Relaxed point defects in ScAl3N4 (Amm2)

Each is one defect in a periodic cell, named by the atoms that it adds and removes. Nearby atoms may have rearranged, and its site needn't be the most stable one. Unless it was free, the lattice is the bulk crystal's, which may come from another functional.

One interstitial Al atom (Al28N36Sc9, charge +2, atomic moments summing to 0.6 μB), loosely relaxed in r2SCAN:
73
Lattice="9.5206 0 0 3.1735 0 -9.0105 0 9.5798 -4.5052" pbc="T T T"
Al 4.734 8.012 -11.267
Al 11.126 4.759 -11.229
Al 7.95 8.03 -11.238
Al 11.125 8.029 -11.228
N 6.341 4.601 -10.264
N 6.341 8.17 -10.261
N 3.175 4.688 -10.186
N 9.537 4.685 -10.197
N 3.173 8.088 -10.182
N 9.537 8.09 -10.193
Sc 6.357 6.385 -9.366
Sc 3.183 0.018 -8.999
Sc 6.334 0 -8.981
Sc 9.533 0.013 -9.015
Al 3.158 3.176 -9.042
Al 6.346 3.164 -9.04
Al 9.546 3.177 -9.043
Sc 3.241 6.386 -9.037
Sc 9.446 6.386 -9.047
N 4.75 3.163 -7.89
N 7.95 3.164 -7.896
N 11.11 3.191 -7.884
N 7.962 -0.001 -7.775
N 11.104 0.003 -7.763
N 11.108 6.384 -7.808
N 4.746 0.011 -7.748
N 4.842 6.389 -7.665
N 7.857 6.392 -7.664
Al 7.946 1.559 -6.755
Al 11.109 1.589 -6.76
Al 4.604 4.667 -6.774
Al 8.094 4.668 -6.779
Al 11.109 4.811 -6.784
Al 1.588 7.958 -6.786
Al 4.602 8.111 -6.777
Al 8.094 8.115 -6.78
Al 4.753 1.566 -6.739
Al 6.35 6.392 -6.727
N 3.168 1.522 -5.694
N 6.356 1.535 -5.7
N 9.527 1.514 -5.704
N 3.139 4.867 -5.679
N 6.351 4.925 -5.705
N 9.557 4.873 -5.683
N 3.14 7.898 -5.683
N 6.351 7.86 -5.706
N 9.557 7.903 -5.686
Al 3.154 0.021 -4.536
Al 6.345 0.027 -4.536
Al 9.548 0.021 -4.539
Sc 3.158 3.178 -4.476
Sc 6.357 3.195 -4.508
Sc 9.535 3.173 -4.496
Al 3.157 6.383 -4.511
Al 9.535 6.389 -4.515
Al 6.354 6.391 -4.266
N 1.588 0 -3.374
N 4.751 0.035 -3.388
N 7.948 0.038 -3.394
N 1.584 6.383 -3.371
N 4.786 3.192 -3.267
N 7.931 3.212 -3.261
N 4.738 6.388 -3.339
N 7.964 6.394 -3.328
N 1.574 3.168 -3.242
Al 7.94 1.642 -2.251
Al 1.563 4.75 -2.258
Al 1.587 1.597 -2.24
Al 4.76 1.633 -2.242
Al 4.775 4.743 -2.23
N 3.179 1.656 -1.183
N 6.355 1.677 -1.197
N 9.516 1.679 -1.193

N in place of one Sc atom (Al27N37Sc8, charge +2), loosely relaxed in r2SCAN:
72
Lattice="9.5206 0 0 3.1735 0 -9.0105 0 9.5798 -4.5052" pbc="T T T"
N 3.17 9.342 -13.305
N 4.358 9.479 -12.544
N 11.501 9.488 -12.539
Al 4.696 7.901 -11.282
Al 11.167 7.914 -11.293
Al 7.932 7.999 -11.336
N 6.304 8.088 -10.304
N 9.563 8.113 -10.311
N 3.16 4.657 -10.185
N 6.352 4.71 -10.186
N 9.523 4.721 -10.181
N 3.168 8.037 -10.193
Al 6.317 9.572 -9.085
Sc 6.275 0.004 -9.011
Sc 9.592 0.007 -9.013
Al 3.167 3.15 -9.013
Al 6.352 3.198 -9.027
Al 9.515 3.21 -9.026
Sc 3.143 6.35 -8.968
Sc 6.366 6.418 -9.016
Sc 9.524 6.445 -9.021
Al 3.174 9.558 -9.02
N 4.749 3.172 -7.895
N 7.936 3.235 -7.877
N 11.108 3.207 -7.879
N 4.762 9.57 -7.896
N 7.934 0.001 -7.84
N 4.769 6.387 -7.767
N 7.971 6.496 -7.702
N 11.057 6.475 -7.678
Al 4.666 1.587 -6.819
Al 7.931 1.583 -6.834
Al 11.195 1.604 -6.818
Al 4.761 4.795 -6.756
Al 1.579 4.843 -6.729
Al 7.933 4.858 -6.747
Al 4.761 7.973 -6.75
Al 1.614 8.066 -6.694
Al 7.893 8.082 -6.716
N 6.288 1.448 -5.83
N 9.576 1.468 -5.822
N 3.17 1.471 -5.705
N 3.173 4.864 -5.69
N 6.346 4.871 -5.694
N 9.515 4.957 -5.666
N 3.186 7.911 -5.664
N 6.335 7.919 -5.668
N 9.515 8.242 -5.329
Al 9.538 0.007 -4.577
Sc 6.342 3.142 -4.556
Sc 9.525 3.172 -4.56
Sc 3.164 3.173 -4.492
Al 3.183 6.368 -4.518
Al 6.335 6.37 -4.523
Al 9.514 6.376 -4.42
N 1.573 0.001 -3.38
N 7.933 0.012 -3.429
N 1.587 6.343 -3.369
N 7.924 6.347 -3.369
N 4.76 6.372 -3.385
N 7.946 3.144 -3.279
N 4.775 3.181 -3.266
N 1.551 3.15 -3.241
Al 4.766 4.767 -2.253
Al 1.574 1.572 -2.219
Al 4.766 1.6 -2.246
Al 7.934 1.574 -2.243
Al 1.583 4.729 -2.225
Al 7.922 4.721 -2.247
N 3.178 1.667 -1.178
N 6.351 1.674 -1.175
N 9.51 1.588 -1.126

N in place of one Sc atom (Al27N37Sc8, charge -2), loosely relaxed in r2SCAN:
72
Lattice="9.5206 0 0 3.1735 0 -9.0105 0 9.5798 -4.5052" pbc="T T T"
N 4.464 9.567 -12.216
N 11.412 9.574 -12.191
Al 4.686 7.96 -11.275
Al 7.939 8.016 -11.343
Al 11.19 7.961 -11.26
N 6.332 8.086 -10.302
N 9.539 8.084 -10.291
N 3.165 4.666 -10.199
N 6.345 4.702 -10.198
N 9.529 4.699 -10.187
N 3.185 8.01 -10.131
Al 3.164 2.977 -9.056
Al 6.338 9.576 -9.088
Al 9.53 9.577 -9.077
Sc 6.158 0.007 -8.982
Sc 9.736 0.004 -8.98
Al 6.334 3.182 -9.039
Al 9.536 3.177 -9.032
Sc 3.176 6.31 -8.977
Sc 6.34 6.417 -9.048
Sc 9.528 6.412 -9.034
Al 3.175 9.553 -8.985
N 3.179 0.631 -8.089
N 7.918 9.555 -7.963
N 7.946 0.002 -7.877
N 4.76 3.191 -7.887
N 7.932 3.193 -7.909
N 11.105 3.177 -7.879
N 1.578 9.548 -7.915
N 4.783 9.565 -7.883
N 7.921 6.388 -7.799
N 11.094 6.374 -7.762
N 4.789 6.405 -7.747
Al 4.631 1.588 -6.759
Al 7.937 1.562 -6.814
Al 4.766 4.808 -6.777
Al 7.941 4.811 -6.777
Al 11.093 4.791 -6.766
Al 11.228 1.594 -6.733
Al 1.517 7.979 -6.72
Al 4.772 7.985 -6.724
Al 7.987 7.985 -6.736
N 6.326 1.485 -5.778
N 9.539 1.496 -5.756
N 9.514 4.845 -5.696
N 3.177 4.9 -5.724
N 6.35 4.887 -5.712
N 3.163 7.918 -5.688
N 6.366 7.913 -5.679
N 9.507 7.851 -5.727
N 3.183 1.535 -5.529
Sc 6.316 3.169 -4.564
Al 9.513 6.437 -4.565
Sc 3.199 3.247 -4.467
Sc 9.517 3.159 -4.503
Al 3.16 6.397 -4.537
Al 6.366 6.387 -4.532
N 1.577 6.367 -3.384
N 4.762 6.367 -3.396
N 7.94 6.367 -3.373
N 1.615 3.217 -3.283
N 7.867 3.204 -3.321
N 4.789 3.181 -3.219
Al 1.546 1.588 -2.284
Al 7.952 1.587 -2.3
Al 7.94 4.739 -2.26
Al 4.768 1.584 -2.225
Al 1.565 4.754 -2.248
Al 4.772 4.764 -2.241
N 9.505 1.766 -1.426
N 3.157 1.661 -1.197
N 6.366 1.658 -1.188

N in place of one Sc atom (Al27N37Sc8, charge -4), loosely relaxed in r2SCAN:
72
Lattice="9.5206 0 0 3.1735 0 -9.0105 0 9.5798 -4.5052" pbc="T T T"
N 11.056 9.546 -12.197
N 4.805 9.332 -12.03
Al 7.912 8.022 -11.28
Al 11.116 8.012 -11.28
Al 4.694 7.824 -11.21
N 3.152 4.693 -10.233
N 6.34 4.688 -10.222
N 9.503 4.705 -10.202
N 6.345 7.993 -10.176
N 9.486 8.052 -10.188
N 3.123 7.972 -10.119
Al 3.176 3.059 -9.057
Al 6.315 9.56 -9.087
Sc 6.223 0.018 -8.986
Sc 9.643 0.016 -9.011
Al 6.302 3.155 -9.035
Al 9.517 3.181 -9.042
Sc 3.147 6.303 -8.962
Sc 6.331 6.342 -8.988
Sc 9.508 6.39 -9.003
Al 3.151 9.55 -9.048
Al 9.504 9.573 -9.035
N 4.457 0.784 -8.478
N 7.924 3.195 -7.892
N 11.094 3.174 -7.884
N 4.745 3.376 -7.882
N 1.571 9.554 -7.899
N 7.889 9.575 -7.927
N 7.959 0.001 -7.794
N 7.917 6.372 -7.759
N 4.752 6.45 -7.741
N 11.078 6.35 -7.74
Al 4.714 1.571 -6.856
Al 11.136 1.515 -6.794
Al 7.939 1.554 -6.783
Al 7.933 4.803 -6.753
Al 4.741 4.877 -6.754
Al 11.081 4.776 -6.749
Al 1.516 7.976 -6.705
Al 4.738 8.01 -6.741
Al 7.964 7.986 -6.72
N 6.337 1.495 -5.755
N 3.177 1.492 -5.694
N 9.51 1.514 -5.685
N 9.503 4.833 -5.679
N 3.157 4.893 -5.694
N 6.336 4.921 -5.706
N 9.495 7.828 -5.737
N 3.148 7.884 -5.715
N 6.331 7.9 -5.706
Sc 6.304 3.194 -4.594
Sc 3.167 3.18 -4.534
Sc 9.504 3.161 -4.464
Al 3.136 6.402 -4.526
Al 6.344 6.415 -4.528
Al 9.499 6.443 -4.544
N 4.748 0.017 -3.404
N 1.565 6.288 -3.38
N 4.743 6.392 -3.39
N 7.909 6.378 -3.377
N 1.621 3.168 -3.286
N 4.762 3.22 -3.292
N 7.83 3.234 -3.327
Al 4.75 1.636 -2.272
Al 7.907 1.626 -2.285
Al 1.566 4.711 -2.262
Al 4.746 4.774 -2.268
Al 7.916 4.767 -2.273
Al 1.531 1.564 -2.193
N 9.44 1.838 -1.404
N 3.199 1.727 -1.266
N 6.324 1.715 -1.223

N in place of one Sc atom (Al27N37Sc8, charge +1, atomic moments summing to 0.7 μB), loosely relaxed in r2SCAN:
72
Lattice="9.5206 0 0 3.1735 0 -9.0105 0 9.5798 -4.5052" pbc="T T T"
N 3.173 9.251 -13.237
N 4.389 9.424 -12.481
N 11.478 9.433 -12.48
N 7.934 9.574 -12.355
Al 4.699 7.9 -11.269
Al 11.162 7.911 -11.278
Al 7.933 7.999 -11.331
N 6.315 8.077 -10.286
N 9.552 8.102 -10.291
N 3.16 4.703 -10.193
N 6.352 4.713 -10.186
N 9.522 4.72 -10.183
N 3.167 8.022 -10.167
Al 3.164 3.147 -9.063
Al 6.324 9.569 -9.081
Sc 6.255 0.012 -9.014
Sc 9.615 0.017 -9.012
Al 6.345 3.198 -9.031
Al 9.521 3.208 -9.028
Sc 6.372 6.415 -9.007
Sc 9.524 6.438 -9.013
Al 3.169 9.555 -9.016
Sc 3.14 6.353 -8.95
N 4.745 3.175 -7.9
N 7.935 3.232 -7.88
N 11.112 3.206 -7.881
N 4.764 9.576 -7.895
N 4.777 6.394 -7.757
N 7.974 6.496 -7.691
N 11.047 6.478 -7.663
Al 4.66 1.559 -6.843
Al 7.932 1.573 -6.838
Al 11.2 1.576 -6.836
Al 4.761 4.794 -6.764
Al 1.576 4.836 -6.731
Al 7.936 4.854 -6.744
Al 4.764 7.983 -6.745
Al 1.592 8.074 -6.676
Al 7.915 8.087 -6.698
N 6.288 1.438 -5.839
N 9.575 1.458 -5.828
N 3.171 1.462 -5.712
N 3.175 4.874 -5.7
N 6.344 4.878 -5.7
N 9.515 4.942 -5.667
N 3.185 7.918 -5.667
N 6.34 7.925 -5.666
N 9.517 8.171 -5.311
Al 9.536 0.004 -4.569
Sc 6.331 3.143 -4.573
Sc 9.526 3.167 -4.563
Sc 3.173 3.174 -4.516
Al 3.178 6.374 -4.52
Al 6.34 6.374 -4.522
Al 9.516 6.373 -4.423
N 1.572 0.009 -3.378
N 7.932 0.019 -3.423
N 1.593 6.341 -3.367
N 7.92 6.345 -3.368
N 4.76 6.373 -3.388
N 1.575 3.184 -3.279
N 4.773 3.187 -3.271
N 7.923 3.175 -3.316
Al 7.925 4.732 -2.258
Al 4.766 4.767 -2.256
Al 1.54 1.611 -2.222
Al 4.764 1.609 -2.246
Al 7.963 1.613 -2.242
Al 1.58 4.742 -2.237
N 3.172 1.678 -1.188
N 6.35 1.684 -1.184
N 9.506 1.7 -1.213

N in place of one Sc atom (Al27N37Sc8, charge -1, atomic moments summing to 0.7 μB), loosely relaxed in r2SCAN:
72
Lattice="9.5206 0 0 3.1735 0 -9.0105 0 9.5798 -4.5052" pbc="T T T"
N 4.428 9.567 -12.232
N 11.449 9.568 -12.215
Al 7.937 8.013 -11.352
Al 4.68 7.932 -11.273
Al 11.193 7.929 -11.263
N 6.323 8.097 -10.314
N 9.547 8.094 -10.307
N 3.168 4.676 -10.196
N 6.343 4.701 -10.207
N 9.531 4.697 -10.197
N 3.182 8.024 -10.137
Al 3.165 3.051 -9.056
Sc 6.34 6.418 -9.053
Al 6.339 9.574 -9.081
Al 9.529 9.574 -9.075
Sc 6.165 0.007 -8.996
Sc 9.721 0.001 -8.989
Al 6.338 3.187 -9.042
Al 9.533 3.182 -9.036
Sc 3.176 6.325 -8.973
Sc 9.527 6.413 -9.042
Al 3.171 9.567 -8.988
N 3.177 0.586 -8.036
N 7.923 9.562 -7.957
N 7.94 0.002 -7.894
N 4.759 3.196 -7.889
N 7.932 3.196 -7.912
N 11.106 3.185 -7.882
N 1.575 9.56 -7.913
N 4.778 9.57 -7.887
N 7.921 6.393 -7.804
N 11.092 6.383 -7.766
N 4.791 6.405 -7.746
Al 7.936 1.565 -6.834
Al 4.768 4.812 -6.769
Al 7.94 4.814 -6.782
Al 11.094 4.803 -6.767
Al 4.677 1.628 -6.749
Al 11.19 1.628 -6.735
Al 1.513 7.983 -6.722
Al 4.771 7.987 -6.727
Al 7.99 7.984 -6.737
N 6.33 1.482 -5.783
N 9.535 1.485 -5.773
N 9.514 4.849 -5.704
N 3.175 4.891 -5.717
N 6.354 4.878 -5.706
N 3.161 7.922 -5.687
N 6.366 7.916 -5.678
N 9.507 7.862 -5.717
N 3.181 1.539 -5.576
Al 9.514 6.431 -4.572
Sc 3.187 3.239 -4.462
Sc 6.333 3.166 -4.547
Sc 9.517 3.163 -4.524
Al 3.163 6.393 -4.54
Al 6.363 6.383 -4.534
N 1.578 6.363 -3.388
N 4.761 6.367 -3.398
N 7.942 6.36 -3.38
N 1.588 3.191 -3.271
N 7.9 3.178 -3.3
N 4.789 3.177 -3.227
Al 1.533 1.58 -2.256
Al 7.97 1.575 -2.268
Al 1.563 4.749 -2.253
Al 7.944 4.736 -2.262
Al 4.77 1.583 -2.227
Al 4.771 4.765 -2.247
N 9.508 1.712 -1.307
N 3.159 1.656 -1.192
N 6.366 1.65 -1.182

N in place of one Sc atom (Al27N37Sc8, charge -3, atomic moments summing to 0.7 μB), loosely relaxed in r2SCAN:
72
Lattice="9.5206 0 0 3.1735 0 -9.0105 0 9.5798 -4.5052" pbc="T T T"
N 7.913 9.577 -12.324
N 11.049 9.551 -12.202
N 4.79 9.353 -12.055
Al 7.912 8.022 -11.29
Al 11.106 8.014 -11.285
Al 4.708 7.827 -11.197
N 3.158 4.694 -10.221
N 6.343 4.701 -10.224
N 9.507 4.704 -10.205
N 6.336 8.022 -10.19
N 9.479 8.053 -10.194
N 3.132 7.991 -10.14
Al 3.169 3.088 -9.058
Al 6.318 9.569 -9.07
Al 6.327 3.188 -9.047
Al 9.519 3.182 -9.043
Sc 3.15 6.32 -8.974
Sc 6.345 6.361 -8.996
Sc 9.511 6.389 -9.007
Al 3.147 9.557 -9.043
Al 9.495 9.573 -9.039
N 4.41 0.752 -8.438
N 7.923 3.197 -7.893
N 11.096 3.183 -7.884
N 4.763 3.334 -7.882
N 1.569 9.558 -7.902
N 7.893 9.577 -7.918
N 4.76 6.43 -7.751
N 7.922 6.377 -7.758
N 11.087 6.356 -7.749
Al 11.11 1.523 -6.8
Al 4.676 1.625 -6.816
Al 7.923 1.552 -6.796
Al 7.936 4.806 -6.753
Al 11.084 4.783 -6.752
Al 4.756 4.859 -6.756
Al 1.514 7.968 -6.719
Al 4.753 7.995 -6.747
Al 7.973 7.987 -6.711
N 6.309 1.495 -5.763
N 3.154 1.498 -5.692
N 9.487 1.509 -5.697
N 9.508 4.844 -5.683
N 3.165 4.885 -5.7
N 6.341 4.903 -5.698
N 9.509 7.841 -5.726
N 3.157 7.872 -5.722
N 6.337 7.89 -5.705
Sc 6.322 3.183 -4.571
Sc 3.161 3.184 -4.525
Sc 9.507 3.166 -4.488
Al 3.145 6.39 -4.529
Al 6.348 6.405 -4.526
Al 9.497 6.442 -4.547
Sc 3.048 9.569 -4.541
N 4.746 0.011 -3.399
N 1.567 6.311 -3.377
N 4.744 6.387 -3.389
N 7.913 6.373 -3.373
N 1.607 3.173 -3.281
N 4.762 3.209 -3.288
N 7.864 3.214 -3.309
Al 4.753 1.629 -2.262
Al 7.929 1.613 -2.261
Al 1.566 4.721 -2.261
Al 4.754 4.772 -2.27
Al 7.921 4.762 -2.27
Al 1.529 1.577 -2.212
N 9.465 1.793 -1.341
N 3.188 1.718 -1.241
N 6.329 1.709 -1.218
Sc 6.457 0.01 -0.005

N in place of one Sc atom (Al27N37Sc8, charge +3, atomic moments summing to 0.7 μB), loosely relaxed in r2SCAN:
72
Lattice="9.5206 0 0 3.1735 0 -9.0105 0 9.5798 -4.5052" pbc="T T T"
N 3.175 9.116 -13.158
N 4.339 9.444 -12.542
N 11.53 9.451 -12.544
N 7.939 9.57 -12.344
Al 11.142 7.865 -11.251
Al 7.935 7.986 -11.333
Al 4.723 7.852 -11.239
N 6.316 8.074 -10.29
N 9.555 8.096 -10.293
N 3.158 4.701 -10.196
N 6.351 4.706 -10.186
N 9.523 4.718 -10.177
N 3.169 8.049 -10.207
Al 6.312 9.567 -9.088
Al 9.535 9.579 -9.079
Sc 6.282 0.001 -9.003
Sc 9.592 0.004 -9.007
Al 3.164 3.217 -9.01
Al 6.355 3.197 -9.029
Al 9.509 3.207 -9.026
Sc 3.141 6.369 -8.959
Sc 6.374 6.402 -9.005
Sc 9.518 6.43 -9.002
Al 3.179 9.566 -9.02
N 4.744 3.17 -7.902
N 7.935 3.231 -7.876
N 11.111 3.202 -7.882
N 4.762 9.57 -7.899
N 4.77 6.395 -7.77
N 7.97 6.494 -7.685
N 11.057 6.479 -7.668
Al 4.663 1.612 -6.796
Al 7.931 1.578 -6.838
Al 11.197 1.632 -6.787
Al 4.762 4.806 -6.76
Al 4.762 7.978 -6.752
Al 1.582 4.844 -6.725
Al 7.93 4.849 -6.743
Al 1.652 8.064 -6.702
Al 7.848 8.078 -6.731
N 6.285 1.436 -5.841
N 9.577 1.454 -5.828
N 3.171 1.477 -5.7
N 3.177 4.876 -5.7
N 6.342 4.878 -5.702
N 9.518 4.941 -5.671
N 3.196 7.919 -5.657
N 6.325 7.924 -5.661
N 9.52 8.263 -5.274
Sc 6.328 3.15 -4.575
Sc 9.522 3.161 -4.567
Sc 3.178 3.194 -4.5
Al 3.194 6.369 -4.521
Al 6.326 6.367 -4.526
Al 9.516 6.309 -4.4
N 1.572 0.001 -3.377
N 7.93 0.015 -3.424
N 1.594 6.346 -3.375
N 4.761 6.367 -3.382
N 7.921 6.352 -3.377
N 1.565 3.18 -3.271
N 4.778 3.176 -3.263
N 7.926 3.175 -3.311
Al 1.618 1.602 -2.272
Al 7.884 1.607 -2.295
Al 4.768 4.761 -2.252
Al 4.764 1.597 -2.248
Al 1.589 4.735 -2.227
Al 7.912 4.728 -2.249
N 9.507 1.82 -1.304
N 3.172 1.661 -1.177
N 6.351 1.667 -1.175

N in place of one Al atom (Al26N37Sc9, charge +2), loosely relaxed in r2SCAN:
72
Lattice="9.5206 0 0 3.1735 0 -9.0105 0 9.5798 -4.5052" pbc="T T T"
N 7.921 9.578 -12.281
Al 7.944 7.982 -11.268
Al 11.104 7.984 -11.269
Al 4.766 7.869 -11.153
N 3.15 4.703 -10.317
N 6.369 4.724 -10.277
N 9.519 4.71 -10.222
N 3.171 8.042 -10.177
N 6.359 8.038 -10.172
N 9.525 8.089 -10.216
Al 3.217 3.252 -9.066
Sc 3.22 0.082 -8.962
Sc 6.311 0.07 -8.951
Al 9.517 3.223 -9.047
Al 6.292 3.258 -9.046
Sc 3.174 6.306 -9.003
Sc 6.34 6.32 -8.976
Sc 9.528 6.395 -9.023
Al 3.212 9.438 -8.919
Al 6.32 9.438 -8.914
N 4.747 3.482 -8.046
N 7.913 3.214 -7.877
N 11.122 3.222 -7.879
N 11.137 0.007 -7.772
N 4.763 9.578 -7.824
N 7.951 6.411 -7.749
N 11.11 6.422 -7.747
N 4.742 6.479 -7.739
N 4.767 0.182 -7.423
Al 7.967 1.593 -6.882
Al 11.04 1.604 -6.89
Al 4.753 4.847 -6.79
Al 1.588 4.848 -6.734
Al 7.933 4.837 -6.739
Al 1.589 7.996 -6.745
Al 4.746 7.985 -6.693
Al 7.949 7.984 -6.744
N 4.779 1 -6.367
N 5.975 1.345 -5.797
N 3.607 1.358 -5.781
N 9.513 1.526 -5.737
N 3.175 4.904 -5.673
N 6.34 4.885 -5.69
N 9.522 4.925 -5.683
N 6.362 7.907 -5.696
N 9.535 7.989 -5.659
N 3.148 7.972 -5.632
Al 9.523 0.005 -4.552
Sc 3.228 3.163 -4.601
Sc 6.29 3.154 -4.604
Sc 9.514 3.23 -4.527
Al 3.185 6.413 -4.514
Al 6.346 6.394 -4.529
Al 9.507 6.433 -4.523
Sc 6.353 9.572 -4.539
N 1.6 0.038 -3.417
N 7.929 0.03 -3.408
N 1.586 6.444 -3.393
N 4.769 6.411 -3.389
N 7.925 6.411 -3.396
N 1.638 3.185 -3.338
N 4.76 3.197 -3.3
N 7.871 3.179 -3.338
Al 1.598 1.642 -2.275
Al 7.924 1.641 -2.265
Al 1.601 4.767 -2.298
Al 4.768 4.791 -2.295
Al 7.907 4.777 -2.313
Al 4.753 1.643 -2.233
N 3.165 1.697 -1.173
N 6.347 1.702 -1.184
N 9.522 1.695 -1.208

N in place of one Al atom (Al26N37Sc9, charge +4), loosely relaxed in r2SCAN:
72
Lattice="9.5206 0 0 3.1735 0 -9.0105 0 9.5798 -4.5052" pbc="T T T"
N 4.8 9.576 -12.295
N 7.947 9.578 -12.293
Al 5.056 7.975 -11.45
Al 10.826 7.99 -11.444
Al 7.925 4.776 -11.255
Al 7.939 7.997 -11.273
Al 4.774 4.768 -11.221
Al 11.109 4.774 -11.208
N 6.356 4.708 -10.184
N 9.51 4.713 -10.189
N 6.368 8.076 -10.177
N 9.508 8.085 -10.176
N 3.182 8.417 -10.213
N 3.184 4.766 -10.138
N 3.197 9.573 -9.973
Al 3.17 3.244 -8.983
Al 6.382 3.224 -9.029
Al 9.489 3.245 -9.008
Sc 6.358 6.367 -8.986
Sc 9.519 6.374 -8.991
Sc 3.178 6.476 -9.012
Al 6.383 9.575 -9.014
N 4.766 3.192 -7.852
N 7.932 3.191 -7.85
N 11.086 0.009 -7.784
N 11.103 3.212 -7.838
N 4.725 6.359 -7.766
N 11.148 6.374 -7.763
N 7.943 6.376 -7.743
N 5.064 9.569 -7.622
Al 5.063 1.596 -6.947
Al 10.817 1.607 -6.946
Al 7.94 1.578 -6.767
Al 1.59 4.817 -6.713
Al 4.761 4.797 -6.724
Al 7.939 4.806 -6.727
Al 1.563 7.9 -6.689
Al 4.784 7.887 -6.7
Al 7.941 7.921 -6.718
N 3.183 1.15 -5.692
N 6.371 1.494 -5.672
N 9.509 1.502 -5.671
N 6.349 4.862 -5.678
N 9.526 4.891 -5.664
N 3.176 7.83 -5.681
N 6.369 7.825 -5.658
N 3.178 4.796 -5.645
N 9.503 7.861 -5.637
Sc 3.221 9.564 -4.605
Sc 6.319 9.578 -4.61
Al 9.485 0.003 -4.511
Sc 3.166 3.093 -4.507
Sc 6.363 3.202 -4.481
Sc 9.516 3.217 -4.486
Al 3.204 6.32 -4.516
Al 6.328 6.335 -4.501
Al 9.514 6.369 -4.482
N 4.761 6.384 -3.351
N 7.936 0.008 -3.297
N 1.614 3.207 -3.255
N 4.725 3.197 -3.277
N 1.591 6.378 -3.346
N 7.936 6.385 -3.326
N 7.947 3.223 -3.226
N 1.266 -0.001 -3.106
Al 1.558 1.68 -2.18
Al 4.78 1.675 -2.202
Al 7.941 1.671 -2.206
N 3.174 1.714 -1.179
N 6.362 1.754 -1.154
N 9.501 1.752 -1.125
Sc 9.528 0.013 -0.041

N in place of one Al atom (Al26N37Sc9, charge -2), loosely relaxed in r2SCAN:
72
Lattice="9.5206 0 0 3.1735 0 -9.0105 0 9.5798 -4.5052" pbc="T T T"
N 7.985 9.524 -12.348
Al 4.744 4.807 -11.252
Al 7.974 7.964 -11.286
Al 11.135 8.019 -11.273
Al 4.845 7.992 -11.171
N 6.39 4.719 -10.284
N 3.109 4.765 -10.251
N 9.511 4.709 -10.24
N 6.457 7.92 -10.155
N 3.194 8.08 -10.223
N 9.555 8.08 -10.221
Al 6.293 3.233 -9.065
Al 9.501 3.212 -9.058
Sc 6.353 0.035 -8.989
Al 3.178 3.266 -9.038
Sc 6.361 6.283 -8.951
Sc 3.163 6.418 -9.004
Sc 9.52 6.393 -9.037
Al 6.341 9.45 -9.016
Sc 3.312 0.115 -8.833
N 4.749 3.512 -8.087
N 7.91 3.191 -7.912
N 11.056 3.239 -7.907
N 7.937 9.552 -7.856
N 11.136 0.04 -7.759
N 11.081 6.427 -7.752
N 1.557 9.572 -7.85
N 7.98 6.383 -7.718
N 4.744 6.479 -7.745
N 4.946 0.114 -7.501
Al 7.885 1.526 -6.852
Al 10.987 1.632 -6.751
Al 4.733 4.835 -6.803
Al 11.099 4.832 -6.763
Al 7.941 4.785 -6.741
Al 1.572 8.012 -6.739
Al 4.749 8.014 -6.739
Al 7.981 7.976 -6.715
N 5.048 0.659 -6.171
N 6.363 1.251 -5.779
N 9.35 1.49 -5.736
N 6.338 4.849 -5.71
N 3.155 4.937 -5.72
N 9.526 4.89 -5.671
N 3.16 7.934 -5.671
N 6.362 7.88 -5.704
N 9.547 7.969 -5.598
N 2.651 1.624 -5.428
Sc 6.306 3.048 -4.657
Al 3.267 0.104 -4.642
Al 6.351 6.363 -4.555
Sc 6.417 9.577 -4.56
Al 9.525 0.009 -4.53
Sc 3.133 3.24 -4.51
Sc 9.563 3.151 -4.535
Al 3.171 6.413 -4.531
Al 9.533 6.413 -4.5
N 1.598 6.418 -3.365
N 4.78 6.379 -3.421
N 7.924 6.401 -3.401
N 4.776 0.014 -3.348
N 4.806 3.17 -3.312
N 7.898 3.169 -3.337
N 1.546 3.238 -3.189
Al 1.58 1.619 -2.263
Al 4.76 1.625 -2.269
Al 7.94 1.615 -2.262
Al 4.777 4.761 -2.318
Al 7.908 4.763 -2.317
N 3.175 1.705 -1.206
N 6.346 1.703 -1.202
N 9.506 1.699 -1.16

N in place of one Al atom (Al26N37Sc9, charge -4), loosely relaxed in r2SCAN:
72
Lattice="9.5206 0 0 3.1735 0 -9.0105 0 9.5798 -4.5052" pbc="T T T"
Sc 12.679 9.523 -13.482
N 4.666 9.243 -12.334
N 7.939 9.526 -12.206
N 11.101 9.519 -12.193
Al 4.727 7.879 -11.188
Al 7.903 7.961 -11.195
Al 11.148 7.951 -11.183
N 3.089 4.629 -10.324
N 6.439 4.66 -10.337
N 9.527 4.687 -10.205
N 9.521 8.015 -10.161
N 3.168 7.93 -10.082
N 6.33 7.931 -10.132
Al 3.114 3.101 -9.198
Al 6.42 3.147 -9.2
Al 9.534 3.181 -9.028
Sc 9.538 6.345 -8.972
Al 3.173 9.521 -8.993
Al 6.343 9.511 -9.038
Al 9.526 9.525 -9
Sc 9.525 0.052 -8.927
Sc 3.298 6.158 -8.879
Sc 6.226 6.178 -8.894
Sc 6.25 0.101 -8.836
N 4.769 3.031 -8.524
N 4.775 4.472 -8.189
N 7.943 3.163 -7.894
N 11.119 3.151 -7.888
N 7.933 9.481 -7.863
N 1.568 9.473 -7.827
N 7.925 6.336 -7.742
N 11.132 6.327 -7.711
N 4.762 6.761 -7.59
Al 7.939 1.526 -6.701
Al 11.152 1.523 -6.692
Al 1.62 4.754 -6.721
Al 7.921 4.773 -6.737
Al 1.605 7.916 -6.687
Al 7.926 7.92 -6.729
Al 4.762 5.203 -6.573
Al 4.741 8.208 -6.615
N 9.535 1.441 -5.688
N 9.524 4.809 -5.673
N 9.506 7.801 -5.678
N 6.562 1.419 -5.554
N 3.161 4.943 -5.599
N 6.381 4.97 -5.62
N 3.155 7.976 -5.56
N 6.387 7.979 -5.595
N 2.967 1.449 -5.488
Sc 6.316 3.124 -4.632
Sc 3.194 3.137 -4.527
Sc 9.521 3.105 -4.495
Al 9.533 6.333 -4.486
Al 6.38 6.449 -4.462
Al 3.136 6.434 -4.429
N 4.786 0.062 -3.366
N 4.785 6.406 -3.364
N 7.939 6.376 -3.351
N 7.882 3.15 -3.302
N 4.812 3.191 -3.289
N 1.566 6.27 -3.327
N 1.584 3.107 -3.247
Al 7.897 1.546 -2.316
Al 4.799 1.625 -2.303
Al 7.901 4.73 -2.305
Al 4.804 4.768 -2.312
Al 1.597 1.538 -2.245
Al 1.586 4.66 -2.23
N 3.25 1.597 -1.285
N 9.455 1.561 -1.293
N 6.356 1.689 -1.193
